Relaxed structures: Pm-3m Sc3InN(111) on C2/m NbTe2(20-1)

3 cells of Sc3InN(111) on 3 of NbTe2(20-1), with [11-2] along [010]; the film is strained by +3.1% and +1.2% in the plane and −0.8% along its normal. The learned potential PET-MAD placed the film on the substrate, for up to three pairs of terminations. DFT then relaxed up to 6 Å on each side of the interface, with the rest of the substrate held and the rest of the film rigid, and the same atoms of each slab alone.

The interface (15 In, 15 N, 18 Nb, 45 Sc and 36 Te atoms), relaxed in r2SCAN+rVV10:
129
Lattice="-11.0349 0 0 -5.5174 -9.7356 0 0 0 38.4" pbc="T T F"
Te -11.04 -4.24 7.218
Te -7.362 -4.24 7.218
Te -3.683 -4.24 7.218
Te -9.196 -1.142 7.181
Te -5.518 -1.142 7.181
Te -1.839 -1.142 7.181
Te -12.878 -7.592 7.706
Te -9.199 -7.592 7.706
Te -5.521 -7.592 7.706
Nb -9.202 -3.236 9.145
Nb -5.524 -3.236 9.145
Nb -1.845 -3.236 9.145
Nb -11.033 -0.468 9.098
Nb -7.354 -0.468 9.098
Nb -3.676 -0.468 9.098
Nb -11.038 -6.013 9.217
Nb -7.36 -6.013 9.217
Nb -3.682 -6.013 9.217
Te -14.717 -8.621 10.572
Te -11.039 -8.621 10.572
Te -7.361 -8.621 10.572
Te -12.877 -5.327 11.121
Te -9.198 -5.327 11.121
Te -5.52 -5.327 11.121
Te -11.038 -2.27 11.063
Te -7.36 -2.27 11.063
Te -3.682 -2.27 11.063
Te -9.072 -7.673 13.862
Te -5.561 -7.631 13.879
Te -9.242 -0.98 13.882
Te -1.781 -0.996 13.896
Te -5.532 -0.842 14.13
Te -12.735 -7.505 14.313
Te -3.767 -4.401 14.44
Te -7.237 -4.341 14.382
Te -11.045 -4.133 14.484
Nb -10.44 -6.476 15.81
Nb -8.876 -2.772 15.844
Nb -8.863 -9.659 15.912
Nb -5.492 -9.585 15.882
Nb -14.927 -6.961 15.856
Nb -7.388 -6.842 15.903
Nb -2.152 -2.751 15.852
Nb -5.525 -2.716 16.025
Nb -7.689 -0.126 15.953
Te -11.045 -8.61 17.331
Te -5.481 -5.296 17.334
Te -11.027 -2.178 17.433
Te -12.851 -5.37 17.839
Te -14.752 -8.676 18.025
Te -7.282 -8.644 18.021
Te -9.017 -5.369 17.969
Te -7.349 -2.038 18.028
Te -3.655 -1.952 18.025
Sc -13.756 -6.871 20.204
Sc -11.047 -5.375 20.174
Sc -2.65 -3.776 20.19
Sc -5.509 -8.657 20.326
In -10.977 -8.562 20.302
Sc -8.158 -6.986 20.285
In -5.474 -5.348 20.296
Sc -8.242 -3.668 20.29
In -10.992 -2.081 20.346
Sc -5.521 -2.12 20.276
Sc -8.174 -0.473 20.326
Sc -2.751 -0.381 20.327
N -12.816 -5.34 21.492
N -7.307 -8.575 21.564
N -7.303 -2.095 21.551
In -9.157 -5.338 22.744
In -3.621 -2.107 22.749
In -14.651 -8.566 22.761
Sc -9.133 -8.562 22.807
Sc -6.383 -6.965 22.794
Sc -11.912 -6.949 22.76
Sc -3.611 -5.326 22.767
Sc -11.901 -3.735 22.763
Sc -6.4 -3.716 22.782
Sc -9.13 -2.079 22.798
Sc -6.366 -0.485 22.789
Sc -0.878 -0.46 22.806
N -5.458 -5.333 24.048
N -10.985 -8.577 24.051
N -10.98 -2.096 24.052
Sc -12.816 -8.582 25.326
In -7.298 -8.582 25.326
Sc -10.057 -6.96 25.326
Sc -4.539 -6.96 25.326
In -12.816 -5.337 25.326
Sc -7.298 -5.337 25.326
Sc -10.057 -3.715 25.326
Sc -4.539 -3.715 25.326
In -7.298 -2.092 25.326
Sc -1.781 -2.092 25.326
Sc -10.057 -0.469 25.326
Sc -4.539 -0.469 25.326
N -14.652 -8.584 26.579
N -9.135 -5.338 26.579
N -3.617 -2.093 26.579
In -10.966 -8.582 27.81
In -5.449 -5.337 27.81
In -10.966 -2.092 27.81
Sc -5.456 -8.58 27.902
Sc -13.726 -6.958 27.901
Sc -8.206 -6.96 27.902
Sc -10.973 -5.334 27.902
Sc -8.208 -3.713 27.901
Sc -2.688 -3.715 27.902
Sc -5.456 -2.089 27.902
Sc -8.206 -0.469 27.902
Sc -2.691 -0.468 27.901
N -7.29 -8.585 29.126
N -12.807 -5.34 29.126
N -7.29 -2.095 29.126
In -14.633 -8.583 30.32
In -9.116 -5.337 30.32
In -3.599 -2.092 30.32
Sc -9.147 -8.582 30.518
Sc -11.843 -7.003 30.505
Sc -6.325 -6.913 30.511
Sc -3.629 -5.337 30.518
Sc -6.326 -3.758 30.505
Sc -11.842 -3.668 30.511
Sc -9.147 -2.091 30.518
Sc -0.809 -0.513 30.505
Sc -6.325 -0.423 30.511
N -10.961 -8.579 31.261
N -5.444 -5.334 31.261
N -10.961 -2.089 31.261

The strained slab of Pm-3m Sc3InN(111) alone (15 In, 15 N and 45 Sc atoms), relaxed in r2SCAN+rVV10:
75
Lattice="-11.0349 0 0 -5.5174 -9.7356 0 0 0 25.6" pbc="T T F"
In -10.984 -8.56 7.284
Sc -5.538 -8.553 7.264
Sc -8.192 -7.003 7.26
Sc -13.711 -6.862 7.269
Sc -11.056 -5.308 7.264
In -5.467 -5.315 7.284
Sc -2.674 -3.758 7.26
Sc -8.193 -3.617 7.269
In -10.984 -2.07 7.284
Sc -5.538 -2.062 7.264
Sc -8.192 -0.513 7.26
Sc -2.676 -0.371 7.269
N -7.295 -8.557 8.609
N -12.812 -5.312 8.609
N -7.295 -2.067 8.609
In -14.655 -8.555 9.788
Sc -6.382 -6.936 9.85
In -9.138 -5.31 9.788
Sc -11.9 -3.691 9.85
In -3.62 -2.064 9.788
Sc -6.383 -0.446 9.85
Sc -9.133 -8.553 9.853
Sc -11.898 -6.927 9.853
Sc -3.616 -5.308 9.853
Sc -6.381 -3.682 9.853
Sc -9.133 -2.063 9.853
Sc -0.864 -0.437 9.853
N -10.975 -8.556 11.119
N -5.457 -5.31 11.119
N -10.975 -2.065 11.119
Sc -12.811 -8.556 12.398
In -7.294 -8.556 12.398
Sc -10.053 -6.934 12.398
Sc -4.535 -6.934 12.398
In -12.811 -5.311 12.398
Sc -7.294 -5.311 12.398
Sc -10.053 -3.688 12.398
Sc -4.535 -3.688 12.398
In -7.294 -2.066 12.398
Sc -1.776 -2.066 12.398
Sc -10.053 -0.443 12.398
Sc -4.535 -0.443 12.398
N -14.648 -8.557 13.651
N -9.13 -5.312 13.651
N -3.613 -2.067 13.651
In -10.962 -8.556 14.881
In -5.444 -5.311 14.881
In -10.962 -2.066 14.881
Sc -5.451 -8.554 14.973
Sc -13.721 -6.932 14.973
Sc -8.201 -6.934 14.973
Sc -10.969 -5.308 14.973
Sc -8.204 -3.687 14.973
Sc -2.684 -3.688 14.973
Sc -5.451 -2.063 14.973
Sc -8.201 -0.443 14.973
Sc -2.686 -0.442 14.973
N -7.286 -8.559 16.197
N -12.803 -5.314 16.197
N -7.286 -2.069 16.197
In -14.629 -8.557 17.392
In -9.112 -5.311 17.392
In -3.594 -2.066 17.392
Sc -9.143 -8.556 17.589
Sc -11.839 -6.977 17.576
Sc -6.321 -6.887 17.582
Sc -3.625 -5.311 17.589
Sc -6.322 -3.732 17.576
Sc -11.838 -3.642 17.582
Sc -9.143 -2.065 17.589
Sc -0.804 -0.487 17.576
Sc -6.321 -0.397 17.582
N -10.957 -8.553 18.332
N -5.439 -5.308 18.332
N -10.957 -2.063 18.332

The interface (15 In, 15 N, 18 Nb, 45 Sc and 36 Te atoms), relaxed in r2SCAN+rVV10:
129
Lattice="-11.0349 0 0 -5.5174 -9.7356 0 0 0 38.4" pbc="T T F"
Te -9.196 -1.142 7.423
Te -5.518 -1.142 7.423
Te -1.839 -1.142 7.423
Te -11.04 -4.24 7.46
Te -7.362 -4.24 7.46
Te -3.683 -4.24 7.46
Te -12.878 -7.592 7.948
Te -9.199 -7.592 7.948
Te -5.521 -7.592 7.948
Nb -11.033 -0.468 9.339
Nb -7.354 -0.468 9.339
Nb -3.676 -0.468 9.339
Nb -9.202 -3.236 9.387
Nb -5.524 -3.236 9.387
Nb -1.845 -3.236 9.387
Nb -11.038 -6.013 9.459
Nb -7.36 -6.013 9.459
Nb -3.682 -6.013 9.459
Te -14.717 -8.621 10.814
Te -11.039 -8.621 10.814
Te -7.361 -8.621 10.814
Te -11.038 -2.27 11.305
Te -7.36 -2.27 11.305
Te -3.682 -2.27 11.305
Te -12.877 -5.327 11.363
Te -9.198 -5.327 11.363
Te -5.52 -5.327 11.363
Te -9.214 -7.847 14.135
Te -5.544 -7.833 14.119
Te -12.873 -7.833 14.16
Te -5.477 -1.179 14.166
Te -1.877 -1.163 14.158
Te -9.205 -1.092 14.297
Te -3.689 -4.533 14.613
Te -11.03 -4.531 14.66
Te -7.361 -4.527 14.655
Nb -14.749 -7.103 16.039
Nb -11.028 -7.073 16.043
Nb -7.375 -7.105 16.027
Nb -1.85 -2.981 16.131
Nb -7.154 -0.179 16.131
Nb -0.23 -0.12 16.134
Nb -9.177 -2.98 16.155
Nb -5.505 -2.966 16.165
Nb -3.664 -0.187 16.156
Te -9.172 -5.589 17.622
Te -5.52 -5.517 17.578
Te -12.945 -5.509 17.667
Te -14.697 -8.988 17.917
Te -11.057 -2.195 18.027
Te -11.016 -8.781 18.081
Te -7.477 -8.818 18.113
Te -3.639 -2.368 18.057
Te -7.38 -2.252 18.089
N -5.182 -7.739 20.216
N -10.709 -4.53 20.189
Sc -4.275 -6.057 20.332
N -5.189 -1.262 20.342
Sc -9.717 -9.371 20.627
Sc -9.744 -6.148 20.595
Sc -12.578 -4.605 20.653
Sc -9.815 -2.878 20.684
Sc -15.286 -9.334 20.833
Sc -7.044 -1.287 20.839
Sc -7.008 -7.763 20.851
Sc -4.28 -2.877 20.877
In -12.594 -7.807 20.952
In -7.051 -4.569 20.963
In -1.53 -1.33 21.027
N -3.378 -4.609 22.043
N -8.898 -7.795 22.088
N -8.896 -1.311 22.119
Sc -10.733 -7.793 23.306
Sc -13.524 -6.216 23.288
Sc -5.218 -4.605 23.318
Sc -13.48 -9.456 23.395
Sc -7.987 -9.443 23.357
Sc -7.994 -6.195 23.371
In -10.731 -4.575 23.413
Sc -7.983 -2.961 23.352
Sc -2.432 -3 23.369
Sc -10.722 -1.317 23.37
In -5.22 -7.831 23.462
In -5.206 -1.332 23.462
N -12.563 -7.82 24.674
N -7.043 -4.581 24.682
N -1.531 -1.341 24.678
Sc -11.646 -9.451 25.932
Sc -6.128 -9.451 25.932
Sc -14.405 -7.828 25.932
In -8.887 -7.828 25.932
Sc -11.646 -6.205 25.932
Sc -6.128 -6.205 25.932
Sc -8.887 -4.583 25.932
In -3.37 -4.583 25.932
Sc -11.646 -2.96 25.932
Sc -6.128 -2.96 25.932
In -8.887 -1.338 25.932
Sc -3.37 -1.338 25.932
N -5.205 -7.829 27.194
N -10.722 -4.584 27.194
N -5.205 -1.339 27.194
Sc -9.801 -9.453 28.457
Sc -15.314 -9.448 28.459
In -12.555 -7.828 28.505
Sc -7.042 -7.827 28.457
Sc -9.797 -6.202 28.459
Sc -4.283 -6.208 28.457
Sc -12.56 -4.582 28.457
In -7.038 -4.583 28.505
Sc -9.801 -2.963 28.457
Sc -4.28 -2.957 28.459
Sc -7.042 -1.337 28.457
In -1.521 -1.338 28.505
N -8.883 -7.83 29.734
N -3.365 -4.585 29.734
N -8.883 -1.34 29.734
Sc -13.499 -9.521 30.979
Sc -7.978 -9.384 30.976
Sc -10.639 -7.828 30.99
Sc -7.981 -6.276 30.979
Sc -13.495 -6.139 30.976
Sc -5.122 -4.583 30.99
Sc -2.464 -3.031 30.979
Sc -7.978 -2.894 30.976
Sc -10.639 -1.337 30.99
In -5.183 -7.829 31.057
In -10.701 -4.584 31.057
In -5.183 -1.339 31.057

The strained slab of Pm-3m Sc3InN(111) alone (15 In, 15 N and 45 Sc atoms), relaxed in r2SCAN+rVV10:
75
Lattice="-11.0349 0 0 -5.5174 -9.7356 0 0 0 25.6" pbc="T T F"
N -5.07 -7.665 7.316
N -10.588 -4.42 7.316
N -5.07 -1.175 7.316
Sc -15.217 -9.253 8.035
Sc -9.701 -9.322 8.034
Sc -6.891 -7.664 8.032
Sc -4.184 -6.077 8.034
Sc -9.7 -6.007 8.035
Sc -12.409 -4.419 8.032
Sc -9.701 -2.831 8.034
Sc -4.183 -2.762 8.036
Sc -6.891 -1.174 8.032
In -12.436 -7.665 8.127
In -6.919 -4.42 8.127
In -1.401 -1.175 8.127
N -8.752 -7.663 9.387
N -3.234 -4.418 9.387
N -8.752 -1.173 9.387
Sc -13.348 -9.284 10.624
Sc -7.832 -9.285 10.625
Sc -10.589 -7.662 10.629
Sc -13.349 -6.04 10.624
Sc -7.831 -6.039 10.624
Sc -5.072 -4.417 10.629
Sc -7.832 -2.794 10.625
Sc -2.313 -2.794 10.624
Sc -10.589 -1.172 10.629
In -5.073 -7.664 10.703
In -10.591 -4.419 10.703
In -5.073 -1.174 10.703
N -12.424 -7.665 11.937
N -6.906 -4.42 11.937
N -1.389 -1.174 11.937
Sc -11.505 -9.284 13.205
Sc -5.987 -9.284 13.205
Sc -14.264 -7.662 13.205
In -8.746 -7.662 13.205
Sc -11.505 -6.039 13.205
Sc -5.987 -6.039 13.205
Sc -8.746 -4.417 13.205
In -3.229 -4.417 13.205
Sc -11.505 -2.794 13.205
Sc -5.987 -2.794 13.205
In -8.746 -1.171 13.205
Sc -3.229 -1.171 13.205
N -5.064 -7.663 14.466
N -10.581 -4.418 14.466
N -5.064 -1.173 14.466
Sc -15.174 -9.281 15.731
Sc -9.66 -9.287 15.729
Sc -6.902 -7.661 15.729
Sc -9.656 -6.036 15.731
Sc -4.142 -6.042 15.729
Sc -12.419 -4.415 15.729
Sc -9.66 -2.797 15.729
Sc -4.139 -2.791 15.731
Sc -6.902 -1.17 15.729
In -12.415 -7.662 15.778
In -6.897 -4.417 15.778
In -1.38 -1.172 15.778
N -8.742 -7.664 17.007
N -3.225 -4.419 17.007
N -8.742 -1.174 17.007
Sc -7.837 -9.218 18.248
Sc -13.354 -5.973 18.248
Sc -7.837 -2.727 18.248
Sc -13.358 -9.355 18.251
Sc -10.498 -7.662 18.262
In -5.042 -7.663 18.33
Sc -7.84 -6.11 18.251
In -10.56 -4.418 18.33
Sc -4.981 -4.417 18.262
Sc -2.323 -2.865 18.251
Sc -10.498 -1.171 18.262
In -5.042 -1.172 18.33
